Relaxed structures: F-43m GaAs(110) on Fm-3m AgBr(100)

3 cells of GaAs(110) on 4 of AgBr(100), with [001] along [001]; the film is strained by +1.6% and −4.2% in the plane and +0.3% along its normal. The learned potential PET-MAD placed the film on the substrate, for up to three pairs of terminations. DFT then relaxed up to 6 Å on each side of the interface, with the rest of the substrate held and the rest of the film rigid, and the same atoms of each slab alone.

The interface (32 Ag, 36 As, 32 Br and 36 Ga atoms), relaxed in r2SCAN+rVV10:
136
Lattice="4.0586 4.0586 0 -8.1172 8.1172 0 0 0 60.48" pbc="T T F"
Br -0.004 0.018 7.634
Br -4.062 4.076 7.634
Br -0.004 4.076 7.634
Br -4.062 8.135 7.634
Ag -2.031 2.046 7.933
Ag 2.028 2.046 7.933
Ag -6.089 6.104 7.933
Ag -2.031 6.104 7.933
Ag 0.006 0.01 10.493
Ag -4.052 4.068 10.493
Ag 0.006 4.068 10.493
Ag -4.052 8.127 10.493
Br -2.023 2.041 10.707
Br 2.035 2.041 10.707
Br -6.082 6.1 10.707
Br -2.023 6.1 10.707
Br 0 0 13.525
Ag -2.029 2.029 13.525
Ag 2.029 2.029 13.525
Br -4.059 4.059 13.525
Br 0 4.059 13.525
Ag -6.088 6.088 13.525
Ag -2.029 6.088 13.525
Br -4.059 8.117 13.525
Ag 0 0 16.395
Br -2.029 2.029 16.395
Br 2.029 2.029 16.395
Ag -4.059 4.059 16.395
Ag 0 4.059 16.395
Br -6.088 6.088 16.395
Br -2.029 6.088 16.395
Ag -4.059 8.117 16.395
Br 0 0 19.265
Ag -2.029 2.029 19.265
Ag 2.029 2.029 19.265
Br -4.059 4.059 19.265
Br 0 4.059 19.265
Ag -6.088 6.088 19.265
Ag -2.029 6.088 19.265
Br -4.059 8.117 19.265
Ag 0 0 22.135
Br -2.029 2.029 22.135
Br 2.029 2.029 22.135
Ag -4.059 4.059 22.135
Ag 0 4.059 22.135
Br -6.088 6.088 22.135
Br -2.029 6.088 22.135
Ag -4.059 8.117 22.135
Ag -1.954 2.119 24.847
Br 0.095 4.084 24.865
Ag 1.909 1.956 24.994
Ag -2.077 5.953 24.95
Br -0.198 8.143 25.047
Ag -6.025 6.138 25.141
Br -4.027 11.964 25.108
Br -4.032 8.181 25.23
Br -1.989 2.045 27.51
Br -2.001 5.676 27.672
Br 1.547 1.971 27.812
Ag -3.808 9.197 27.881
Ag 3.775 3.925 28
Ag -0.093 7.842 27.962
Ag -0.014 4.103 28.434
Br -5.215 6.771 28.384
As -1.442 7.864 30.36
As -4.033 10.506 30.362
As 1.195 5.056 30.526
Ga -5.739 6.158 30.736
Ga -0.552 0.582 30.911
Ga -3.27 3.303 30.982
Ga -2.255 6.942 32.492
Ga -5.019 9.655 32.469
As 0.697 1.805 32.576
Ga 0.386 4.196 32.628
As -1.996 4.539 32.605
As -4.644 7.279 32.562
As -4.033 10.6 34.532
Ga -0.277 0.809 34.593
Ga -3.006 3.542 34.598
As 1.39 5.205 34.601
Ga -5.682 6.261 34.551
As -1.33 7.914 34.555
As 0.714 1.826 36.572
Ga 0.4 4.218 36.572
As -1.992 4.532 36.572
Ga -2.306 6.924 36.572
As -4.698 7.237 36.572
Ga -5.012 9.63 36.572
Ga -0.277 0.836 38.575
Ga -2.983 3.542 38.575
As 1.39 5.208 38.575
Ga -5.688 6.248 38.575
As -1.315 7.914 38.575
As -4.021 10.62 38.575
As 0.714 1.826 40.578
Ga 0.4 4.218 40.577
As -1.992 4.532 40.578
Ga -2.306 6.924 40.577
As -4.698 7.237 40.578
Ga -5.012 9.63 40.577
Ga -0.277 0.836 42.58
Ga -2.983 3.542 42.58
As 1.39 5.208 42.58
Ga -5.688 6.248 42.58
As -1.315 7.914 42.58
As -4.021 10.62 42.58
As 0.714 1.826 44.583
Ga 0.4 4.218 44.583
As -1.992 4.532 44.583
Ga -2.306 6.924 44.583
As -4.698 7.237 44.583
Ga -5.012 9.63 44.583
Ga -0.277 0.836 46.586
Ga -2.983 3.542 46.586
As 1.39 5.208 46.586
Ga -5.688 6.248 46.586
As -1.315 7.914 46.586
As -4.021 10.62 46.586
As 0.696 1.804 48.606
Ga 0.391 4.204 48.568
As -2.009 4.51 48.606
Ga -2.315 6.91 48.568
As -4.715 7.215 48.606
Ga -5.021 9.616 48.568
As 1.4 5.208 50.566
As -1.306 7.914 50.566
As -4.012 10.62 50.566
Ga -0.259 0.843 50.682
Ga -2.965 3.548 50.682
Ga -5.671 6.254 50.682
Ga 0.11 3.924 52.144
Ga -2.595 6.629 52.144
Ga -5.301 9.335 52.144
As 0.587 1.694 52.839
As -2.119 4.399 52.839
As -4.824 7.105 52.839

The strained slab of F-43m GaAs(110) alone (36 As and 36 Ga atoms), relaxed in r2SCAN+rVV10:
72
Lattice="4.0586 4.0586 0 -8.1172 8.1172 0 0 0 35.84" pbc="T T F"
As 1.252 5.072 6.66
As -1.453 7.778 6.66
As -4.16 10.484 6.66
Ga 3.481 4.597 7.355
Ga 0.776 7.302 7.355
Ga -1.93 10.008 7.354
Ga 0.407 4.223 8.817
Ga -2.299 6.928 8.817
Ga -5.005 9.633 8.817
As 0.712 1.823 8.931
As -1.994 4.529 8.931
As -4.699 7.234 8.931
Ga -0.294 0.821 10.931
Ga -2.999 3.527 10.931
As 1.365 5.185 10.892
Ga -5.705 6.233 10.93
As -1.342 7.891 10.892
As -4.047 10.596 10.892
As 0.704 1.824 12.913
Ga 0.39 4.216 12.913
As -2.001 4.53 12.913
Ga -2.316 6.922 12.913
As -4.707 7.235 12.913
Ga -5.022 9.628 12.913
Ga -0.286 0.834 14.916
Ga -2.992 3.54 14.916
As 1.381 5.206 14.916
Ga -5.698 6.246 14.916
As -1.325 7.912 14.916
As -4.031 10.617 14.916
As 0.704 1.824 16.919
Ga 0.39 4.216 16.919
As -2.001 4.53 16.919
Ga -2.316 6.922 16.919
As -4.707 7.235 16.919
Ga -5.022 9.628 16.919
Ga -0.286 0.834 18.922
Ga -2.992 3.54 18.922
As 1.381 5.206 18.922
Ga -5.698 6.246 18.922
As -1.325 7.912 18.922
As -4.031 10.617 18.922
As 0.704 1.824 20.924
Ga 0.39 4.216 20.924
As -2.001 4.53 20.924
Ga -2.316 6.922 20.924
As -4.707 7.235 20.924
Ga -5.022 9.628 20.924
Ga -0.286 0.834 22.927
Ga -2.992 3.54 22.927
As 1.381 5.206 22.927
Ga -5.698 6.246 22.927
As -1.325 7.912 22.927
As -4.031 10.617 22.927
As 0.687 1.802 24.947
Ga 0.381 4.202 24.909
As -2.019 4.507 24.947
Ga -2.324 6.908 24.909
As -4.724 7.213 24.947
Ga -5.03 9.614 24.909
As 1.39 5.206 26.907
As -1.316 7.912 26.907
As -4.021 10.617 26.907
Ga -0.269 0.84 27.023
Ga -2.975 3.546 27.023
Ga -5.681 6.252 27.023
Ga 0.101 3.921 28.485
Ga -2.605 6.627 28.485
Ga -5.311 9.333 28.485
As 0.577 1.691 29.18
As -2.128 4.397 29.18
As -4.834 7.103 29.18
